Relaxed surfaces of Hf3SiO8 (I-42m)

Miller indices refer to the conventional cell with roughly a = 5.0 Å, c = 10.4 Å. A slab's termination, or an adsorbate's site, needn't be the most stable one. Unless it was free, the lattice is the bulk crystal's, which may come from another functional.

A (001) slab with Hf4O8 beyond the crystal's formula (16 Hf, 40 O and 4 Si atoms), relaxed in r2SCAN:
60
Lattice="6.9782 0 0 0 6.9782 0 0 0 27.2497" pbc="T T F"
O 5.453 0.408 7.47
O 1.963 3.081 7.47
O 5.015 3.897 7.47
O 1.526 6.57 7.47
Hf 1.626 1.334 8.404
Hf 5.116 2.155 8.404
Hf 1.863 4.824 8.404
Hf 5.352 5.644 8.404
O 3.446 1.337 9.258
O 6.935 2.152 9.258
O 0.043 4.826 9.258
O 3.532 5.641 9.258
O 1.411 0.077 10.207
O 4.9 3.412 10.207
O 2.078 3.567 10.207
O 5.567 6.901 10.207
Hf 3.489 0 10.992
Hf 0 3.489 10.992
Si 0 0 11.067
Si 3.489 3.489 11.067
O 6.944 1.431 11.897
O 3.455 2.058 11.897
O 3.523 4.92 11.897
O 0.034 5.547 11.897
O 4.812 0.018 12.702
O 1.323 3.471 12.702
O 5.656 3.507 12.702
O 2.167 6.96 12.702
Hf 1.755 1.721 13.625
Hf 5.244 1.769 13.625
Hf 1.734 5.21 13.625
Hf 5.223 5.258 13.625
O 6.976 1.323 14.547
O 3.487 2.166 14.547
O 3.492 4.812 14.547
O 0.003 5.655 14.547
O 2.058 0.038 15.353
O 1.431 3.527 15.353
O 5.547 3.451 15.353
O 4.92 6.94 15.353
Si 3.489 0 16.183
Si 0 3.489 16.183
Hf 0 0 16.258
Hf 3.489 3.489 16.258
O 3.566 1.411 17.043
O 0.077 2.078 17.043
O 6.901 4.9 17.043
O 3.412 5.567 17.043
O 1.337 0.042 17.991
O 4.826 3.447 17.991
O 2.153 3.532 17.991
O 5.642 6.936 17.991
Hf 4.825 1.627 18.845
Hf 1.336 1.862 18.845
Hf 5.643 5.116 18.845
Hf 2.153 5.351 18.845
O 3.082 1.526 19.78
O 6.571 1.963 19.78
O 0.407 5.015 19.78
O 3.896 5.453 19.78

A (001) slab with HfSiO4 beyond the crystal's formula (7 Hf, 20 O and 3 Si atoms), relaxed in r2SCAN:
30
Lattice="4.9343 0 0 0 4.9343 0 0 0 27.1501" pbc="T T F"
O 1.082 1.082 7.556
O 3.852 3.852 7.556
Si 0 0 8.215
Hf 2.467 2.467 8.415
O 3.911 1.023 9.103
O 1.023 3.911 9.103
O 1.548 1.548 10.096
O 3.386 3.386 10.096
Hf 2.467 0 10.963
Hf 0 2.467 10.963
O 4.003 0.932 11.863
O 0.932 4.003 11.863
O 1.46 1.46 12.723
O 3.474 3.474 12.723
Hf 0 0 13.575
Si 2.467 2.467 13.575
O 3.474 1.46 14.427
O 1.46 3.474 14.427
O 0.932 0.932 15.287
O 4.003 4.003 15.287
Hf 2.467 0 16.187
Hf 0 2.467 16.187
O 3.386 1.548 17.054
O 1.548 3.386 17.054
O 1.023 1.023 18.047
O 3.911 3.911 18.047
Hf 2.467 2.467 18.735
Si 0 0 18.935
O 3.852 1.082 19.595
O 1.082 3.852 19.595

A (001) slab with Hf2Si2O8 beyond the crystal's formula (14 Hf, 40 O and 6 Si atoms), relaxed in r2SCAN:
60
Lattice="4.9343 0 0 0 9.8687 0 0 0 28.7639" pbc="T T F"
O 4.322 3.414 7.256
O 1.825 2.961 8.029
O 3.634 0.915 8.05
Si 3.34 2.52 8.132
O 4.361 5.921 8.312
Hf 0.491 4.209 8.737
Si 3.335 6.452 9.382
Hf 4.548 9.694 9.379
O 3.326 8.069 9.493
O 1.919 5.686 9.582
O 3.896 3.018 9.665
O 1.012 1.005 10.204
O 0.771 8.434 10.75
O 0.955 3.756 10.804
O 3.612 0.615 10.933
O 3.915 5.924 10.903
Hf 4.71 2.305 11.53
Hf 2.244 4.874 11.738
Hf 1.935 9.817 11.74
Hf 4.697 7.374 12.055
O 3.294 3.381 12.519
O 1.278 1.543 12.731
O 1.394 6.431 12.722
O 3.105 8.362 12.697
O 0.961 4.026 13.502
O 3.804 5.958 13.544
O 0.72 8.868 13.452
O 3.753 1.067 13.62
Si 4.77 0.068 14.407
Hf 2.317 2.467 14.382
Si 4.77 4.866 14.357
Hf 2.297 7.402 14.382
O 3.753 3.867 15.144
O 3.804 8.845 15.22
O 0.961 0.908 15.262
O 0.72 5.935 15.312
O 1.278 3.391 16.033
O 1.394 8.372 16.042
O 3.105 6.441 16.067
O 3.294 1.553 16.245
Hf 4.697 7.429 16.708
Hf 2.244 0.06 17.026
Hf 1.935 4.986 17.024
Hf 4.71 2.63 17.234
O 3.612 4.32 17.831
O 3.915 8.879 17.861
O 0.955 1.179 17.96
O 0.771 6.369 18.014
O 1.012 3.929 18.56
O 3.896 1.916 19.099
O 1.919 9.117 19.182
O 3.326 6.734 19.271
Hf 4.548 5.109 19.385
Si 3.335 8.351 19.382
Hf 0.491 0.726 20.027
O 4.361 8.882 20.452
Si 3.34 2.414 20.632
O 1.825 1.973 20.735
O 3.634 4.019 20.714
O 4.322 1.521 21.508

A (001) slab with Hf4O12 beyond the crystal's formula (16 Hf, 44 O and 4 Si atoms), relaxed in r2SCAN:
64
Lattice="4.9343 0 0 0 9.8687 0 0 0 32.3528" pbc="T T F"
O 4.368 0.501 7.806
O 3.735 1.137 8.617
O 1.336 1.275 10.035
O 3.562 3.557 10.019
O 1.308 6.19 10.018
O 3.549 8.41 10.032
Hf 4.883 2.387 10.944
Hf 2.428 4.871 10.996
Hf 4.905 7.312 10.978
Hf 2.455 9.791 10.98
O 0.927 3.868 11.842
O 0.943 8.815 11.839
O 3.979 0.865 11.853
O 3.969 5.799 11.867
O 1.477 1.328 12.727
O 3.45 3.378 12.726
O 1.471 6.274 12.72
O 3.46 8.318 12.734
Si 2.456 2.36 13.576
Hf 4.926 4.833 13.564
Si 2.459 7.301 13.576
Hf 0.004 9.777 13.564
O 3.476 1.373 14.444
O 1.413 3.34 14.419
O 3.468 6.306 14.446
O 1.416 8.277 14.421
O 0.948 0.843 15.27
O 3.985 3.932 15.255
O 0.943 5.776 15.266
O 3.99 8.868 15.258
Hf 0.087 2.437 16.146
Hf 0.083 7.369 16.147
Hf 2.554 0.03 16.207
Hf 2.55 4.966 16.206
O 3.416 1.624 17.083
O 1.523 3.468 17.095
O 3.41 6.559 17.087
O 1.518 8.404 17.098
O 1.009 1.094 17.909
O 3.884 4.059 17.932
O 1.001 6.03 17.907
O 3.88 8.996 17.934
Si 4.923 0.107 18.776
Hf 2.471 2.559 18.789
Si 4.926 5.035 18.776
Hf 2.459 7.503 18.789
O 3.944 1.139 19.626
O 0.993 4.018 19.619
O 3.938 6.062 19.633
O 0.983 8.958 19.627
O 1.512 1.602 20.5
O 3.41 3.521 20.513
O 1.502 6.537 20.485
O 3.394 8.468 20.511
Hf 2.415 0.08 21.409
Hf 4.922 2.545 21.373
Hf 2.438 5.023 21.375
Hf 4.895 7.465 21.357
O 3.803 1.192 22.318
O 1.082 3.926 22.321
O 3.775 6.146 22.335
O 1.095 8.779 22.333
O 1.268 1.33 23.735
O 1.901 1.966 24.547

A (001) slab with Hf4O12 beyond the crystal's formula (16 Hf, 44 O and 4 Si atoms, net moment 4 μB), relaxed in r2SCAN:
64
Lattice="4.9343 0 0 0 9.8687 0 0 0 32.3528" pbc="T T F"
O 4.484 0.348 7.493
O 3.799 1.033 8.207
O 1.327 1.271 10.028
O 3.566 3.534 10.024
O 1.317 6.196 10.022
O 3.561 8.43 10.029
Hf 4.902 2.392 10.963
Hf 2.44 4.863 10.987
Hf 4.912 7.319 10.978
Hf 2.448 9.793 10.976
O 3.965 0.876 11.847
O 0.93 3.89 11.849
O 0.937 8.83 11.846
O 3.962 5.81 11.861
O 1.453 1.363 12.725
O 3.448 3.394 12.73
O 1.453 6.301 12.723
O 3.453 8.331 12.733
Si 2.446 2.381 13.578
Hf 4.921 4.852 13.565
Si 2.449 7.318 13.578
Hf 4.925 9.791 13.563
O 3.457 1.38 14.438
O 1.418 3.369 14.43
O 3.455 6.315 14.441
O 1.419 8.305 14.429
O 0.93 0.861 15.269
O 3.982 3.94 15.254
O 0.929 5.795 15.267
O 3.984 8.875 15.254
Hf 2.53 0.024 16.192
Hf 0.063 2.444 16.16
Hf 2.528 4.958 16.193
Hf 0.061 7.377 16.159
O 3.397 1.606 17.084
O 1.517 3.461 17.099
O 3.396 6.541 17.085
O 1.514 8.396 17.099
O 0.99 1.088 17.915
O 3.886 4.031 17.924
O 0.988 6.021 17.912
O 3.885 8.967 17.923
Si 4.913 0.086 18.775
Hf 2.458 2.545 18.79
Si 4.916 5.017 18.774
Hf 2.453 7.484 18.788
O 3.92 1.105 19.628
O 0.986 4.005 19.62
O 3.92 6.035 19.63
O 0.98 8.942 19.623
O 1.498 1.591 20.506
O 3.404 3.506 20.507
O 1.495 6.526 20.492
O 3.398 8.446 20.503
Hf 2.435 0.075 21.39
Hf 4.915 2.543 21.377
Hf 2.445 5.017 21.375
Hf 4.907 7.473 21.366
O 3.794 1.196 22.325
O 1.094 3.906 22.324
O 3.784 6.14 22.331
O 1.099 8.802 22.329
O 1.332 1.434 24.146
O 2.017 2.119 24.86
